Relaxed structures from a DFT study of As on C's site next to a vacancy of C in C (Fd-3m)

They can include metastable forms, forms that only their symmetry keeps from distorting, and reference structures, such as a clean host or a free molecule. Many lattices were held, and may come from another functional. Learned potentials proposed many of the starting structures, and made any amorphous part.

A supercell with the defect (1 As and 214 C atoms, charge -1), relaxed in r2SCAN:
215
Lattice="0 0 10.6793 0 -10.6793 0 10.6793 0 0" pbc="T T T"
As 1.78 -5.34 0
C 0.445 -10.232 0.448
C 4.007 -10.243 0.443
C 7.565 -10.234 0.447
C 2.23 -8.461 0.45
C 5.801 -8.472 0.447
C 7.567 -6.674 0.448
C 5.78 -4.902 0.438
C 9.338 -4.889 0.45
C 3.972 -3.147 0.414
C 7.556 -3.113 0.443
C 2.218 -1.34 0.437
C 5.777 -1.343 0.438
C 9.327 -1.318 0.447
C 9.353 -8.446 0.456
C 4.04 -6.726 0.455
C 0.394 -3.079 0.456
C 0.431 -6.688 0.575
C 3.117 -9.353 1.337
C 6.679 -9.354 1.336
C 10.233 -9.348 1.346
C 4.92 -7.593 1.336
C 8.451 -7.565 1.346
C 3.128 -5.915 1.349
C 6.672 -5.788 1.335
C 1.206 -3.99 1.35
C 4.867 -4.026 1.313
C 8.445 -4.002 1.337
C 3.093 -2.252 1.313
C 6.662 -2.231 1.33
C 10.205 -2.199 1.336
C 4.888 -0.458 1.33
C 1.331 -0.447 1.335
C 8.444 -0.44 1.336
C 1.324 -7.6 1.387
C 10.199 -5.795 1.386
C 2.223 -10.243 2.227
C 5.782 -10.245 2.223
C 9.339 -10.235 2.229
C 4.011 -8.471 2.23
C 7.564 -8.46 2.229
C 5.788 -6.685 2.225
C 3.972 -4.925 2.192
C 7.556 -4.897 2.227
C 2.194 -3.147 2.192
C 5.765 -3.127 2.212
C 9.328 -3.109 2.23
C 3.992 -1.354 2.212
C 0.434 -1.331 2.225
C 7.554 -1.338 2.223
C 0.444 -8.481 2.254
C 2.236 -6.726 2.26
C 9.319 -6.676 2.253
C 0.394 -4.884 2.26
C 1.333 -9.361 3.132
C 4.896 -9.356 3.116
C 8.453 -9.346 3.121
C 3.116 -7.593 3.141
C 6.676 -7.569 3.12
C 10.228 -7.57 3.131
C 1.33 -5.79 3.122
C 4.886 -5.796 3.106
C 8.438 -5.787 3.132
C 3.093 -4.026 3.087
C 6.662 -4.009 3.108
C 10.205 -4.003 3.14
C 1.323 -2.233 3.106
C 4.883 -2.236 3.103
C 8.442 -2.224 3.116
C 3.11 -0.458 3.108
C 6.669 -0.45 3.113
C 10.229 -0.444 3.12
C 0.443 -10.239 4.014
C 4.004 -10.245 4.002
C 7.562 -10.236 4.006
C 2.227 -8.472 4.021
C 5.786 -8.461 4.006
C 9.343 -8.456 4.017
C 0.442 -6.677 4.014
C 4.006 -6.686 4.008
C 7.56 -6.676 4.014
C 2.218 -4.902 3.999
C 5.777 -4.901 3.997
C 9.327 -4.892 4.021
C 0.434 -3.114 4.008
C 3.992 -3.127 3.985
C 7.554 -3.116 4.002
C 2.218 -1.342 3.997
C 5.778 -1.342 3.998
C 9.338 -1.334 4.006
C 3.116 -9.354 4.899
C 6.677 -9.346 4.897
C 10.235 -9.342 4.905
C 1.337 -7.567 4.904
C 4.9 -7.569 4.896
C 8.457 -7.563 4.905
C 3.115 -5.788 4.892
C 6.674 -5.787 4.894
C 10.232 -5.783 4.904
C 1.331 -4.005 4.892
C 4.888 -4.009 4.882
C 8.444 -4.003 4.899
C 3.11 -2.231 4.882
C 6.669 -2.226 4.889
C 10.229 -2.219 4.895
C 4.893 -0.45 4.889
C 1.333 -0.445 4.894
C 8.453 -0.443 4.897
C 2.227 -10.234 5.785
C 5.786 -10.236 5.782
C 9.346 -10.229 5.79
C 4.01 -8.46 5.783
C 7.57 -8.453 5.79
C 0.45 -8.448 5.797
C 2.228 -6.675 5.787
C 5.795 -6.676 5.78
C 9.351 -6.67 5.797
C 0.445 -4.891 5.787
C 4.007 -4.897 5.775
C 7.565 -4.892 5.785
C 2.223 -3.112 5.775
C 5.782 -3.116 5.774
C 9.339 -3.11 5.783
C 0.443 -1.325 5.78
C 4.004 -1.337 5.774
C 7.562 -1.333 5.782
C 1.342 -9.337 6.682
C 4.901 -9.345 6.673
C 8.461 -9.337 6.681
C 3.126 -7.565 6.671
C 6.685 -7.563 6.677
C 10.247 -7.552 6.694
C 1.342 -5.777 6.679
C 4.912 -5.787 6.658
C 8.462 -5.778 6.682
C 3.117 -4.002 6.665
C 6.679 -4.003 6.664
C 10.233 -3.994 6.671
C 1.333 -2.207 6.658
C 4.896 -2.224 6.662
C 8.453 -2.218 6.673
C 3.116 -0.44 6.664
C 6.677 -0.443 6.673
C 10.235 -0.434 6.677
C 4.034 -6.676 7.538
C 5.801 -4.892 7.547
C 0.444 -3.086 7.538
C 4.011 -3.109 7.548
C 2.227 -1.318 7.547
C 0.45 -10.221 7.57
C 4.01 -10.235 7.559
C 7.57 -10.229 7.565
C 5.797 -8.455 7.563
C 2.236 -8.446 7.573
C 9.356 -8.443 7.576
C 0.467 -6.653 7.592
C 7.577 -6.67 7.571
C 2.23 -4.889 7.557
C 9.353 -4.883 7.573
C 7.564 -3.11 7.559
C 5.786 -1.334 7.558
C 9.343 -1.323 7.563
C 4.911 -7.57 8.448
C 3.166 -5.796 8.419
C 1.324 -3.953 8.418
C 4.92 -4.003 8.425
C 3.116 -2.199 8.425
C 6.676 -2.219 8.449
C 10.228 -2.208 8.448
C 4.9 -0.444 8.449
C 3.126 -9.348 8.453
C 6.685 -9.341 8.456
C 10.247 -9.325 8.467
C 8.474 -7.552 8.467
C 1.366 -7.532 8.487
C 6.683 -5.783 8.452
C 10.267 -5.754 8.487
C 8.451 -3.994 8.453
C 1.337 -0.436 8.452
C 8.457 -0.434 8.455
C 2.228 -10.232 9.344
C 5.795 -10.239 9.342
C 9.351 -10.221 9.349
C 4.034 -8.48 9.343
C 7.577 -8.448 9.349
C 2.354 -6.69 9.329
C 5.794 -6.677 9.341
C 4.04 -4.884 9.293
C 7.567 -4.891 9.344
C 0.431 -4.764 9.33
C 2.236 -3.079 9.292
C 5.788 -3.114 9.333
C 9.319 -3.086 9.343
C 0.442 -1.326 9.341
C 4.006 -1.331 9.333
C 7.56 -1.325 9.342
C 0.467 -8.427 9.365
C 9.372 -6.653 9.366
C 3.128 -3.991 10.104
C 4.912 -9.361 10.232
C 1.342 -9.339 10.241
C 8.462 -9.337 10.241
C 3.166 -7.6 10.223
C 6.683 -7.567 10.236
C 4.901 -5.79 10.229
C 8.459 -5.777 10.241
C 6.672 -4.005 10.231
C 10.199 -3.953 10.223
C 1.33 -2.218 10.229
C 4.886 -2.233 10.222
C 8.438 -2.207 10.232
C 3.115 -0.447 10.231
C 6.674 -0.445 10.232
C 10.232 -0.436 10.236
C 10.267 -7.532 10.265
